Relaxed surfaces of Zr5C4In4 (P-3m1)

Miller indices refer to the conventional cell with roughly a = 3.3 Å, c = 23.5 Å. A slab's termination, or an adsorbate's site, needn't be the most stable one. Unless it was free, the lattice is the bulk crystal's, which may come from another functional.

A (0001) slab (4 C, 4 In and 5 Zr atoms), relaxed in r2SCAN:
13
Lattice="3.348 0 0 -1.674 2.8995 0 0 0 35.8901" pbc="T T F"
In 1.674 0.966 7.519
In 0 1.933 10.161
Zr 1.674 0.966 12.665
C 0 0 13.807
Zr 0 1.933 15.302
C 1.674 0.966 16.577
Zr 0 0 17.945
C 0 1.933 19.313
Zr 1.674 0.966 20.588
C 0 0 22.083
Zr 0 1.933 23.225
In 1.674 0.966 25.729
In 0 1.933 28.371
